Relaxed structures: In0.5Al0.375Ga0.125As/In0.375Ga0.625As on InP(001)

Each layer is strained to the substrate's lattice, and an alloy is one quasirandom cell.

A superlattice of the two layers (Al7As48Ga18In23), relaxed in r2SCAN:
96
Lattice="8.3226 0 0 0 8.3226 0 0 0 34.7916" pbc="T T T"
Ga 4.182 4.223 0.719
In 8.298 4.223 0.721
In 8.296 8.249 0.723
In 4.184 8.259 0.727
As 2.186 4.195 2.131
As 6.131 4.283 2.216
As 2.077 8.305 2.249
As 6.242 8.208 2.337
In 2.122 2.126 3.724
In 6.203 2.12 3.719
Al 6.203 6.208 3.737
In 2.12 6.21 3.772
As 8.209 6.133 5.145
As 8.321 2.189 5.24
As 4.282 6.241 5.267
As 4.164 2.08 5.36
Al 4.19 4.187 6.641
Ga 8.281 4.193 6.635
In 8.281 8.293 6.643
Al 4.194 8.294 6.65
As 2.078 4.271 7.934
As 6.234 4.163 8.048
As 2.185 8.216 8.041
As 6.125 0.003 8.158
In 2.115 2.116 9.441
Al 6.213 2.115 9.447
Al 2.108 6.209 9.435
Al 6.214 6.212 9.441
As 8.322 6.24 10.719
As 8.214 2.078 10.828
As 4.164 6.135 10.828
As 4.276 2.185 10.938
Ga 4.199 4.193 12.34
In 8.285 4.192 12.344
In 4.199 8.291 12.346
In 8.279 8.287 12.346
As 2.188 4.152 13.729
As 2.077 0.017 13.847
As 6.131 4.267 13.858
As 6.239 8.22 13.978
In 2.116 6.207 15.324
In 2.123 2.124 15.373
In 6.206 2.118 15.376
Al 6.206 6.207 15.357
As 8.233 6.134 16.733
As 4.249 6.239 16.844
As 0.003 2.19 16.899
As 4.164 2.076 17.01
Ga 4.175 4.215 18.268
Ga 8.309 4.224 18.256
Ga 4.177 8.261 18.28
In 8.31 8.267 18.267
As 2.081 4.274 19.597
As 6.242 4.256 19.632
As 2.187 8.206 19.705
As 6.137 8.22 19.74
In 2.121 2.113 21.093
In 6.205 2.112 21.13
Ga 2.117 6.201 21.119
Ga 6.209 6.2 21.129
As 0.004 6.235 22.435
As 0.012 2.072 22.597
As 4.16 6.132 22.553
As 4.152 2.184 22.716
In 0.004 4.197 24.078
Ga 4.159 4.196 24.088
In 0.004 8.273 24.083
In 4.159 8.282 24.086
As 2.184 4.178 25.548
As 6.14 4.177 25.544
As 2.082 8.316 25.66
As 6.243 8.317 25.655
Ga 2.115 2.118 26.95
Ga 6.209 2.118 26.949
Ga 2.115 6.214 26.939
Ga 6.21 6.214 26.939
As 0.003 6.144 28.217
As 0.002 2.188 28.266
As 4.16 6.241 28.321
As 4.161 2.08 28.37
Ga 0.003 4.198 29.683
Ga 4.16 4.192 29.695
In 0.004 8.299 29.703
Ga 4.16 8.288 29.709
As 2.082 4.238 31.049
As 6.243 4.246 31.032
As 6.136 8.232 31.145
As 2.189 8.238 31.161
Ga 2.116 6.2 32.531
Ga 6.209 6.2 32.522
In 2.122 2.114 32.59
In 6.207 2.114 32.551
As 8.319 6.235 33.834
As 4.167 6.133 33.949
As 8.306 2.074 34.062
As 4.186 2.184 34.177
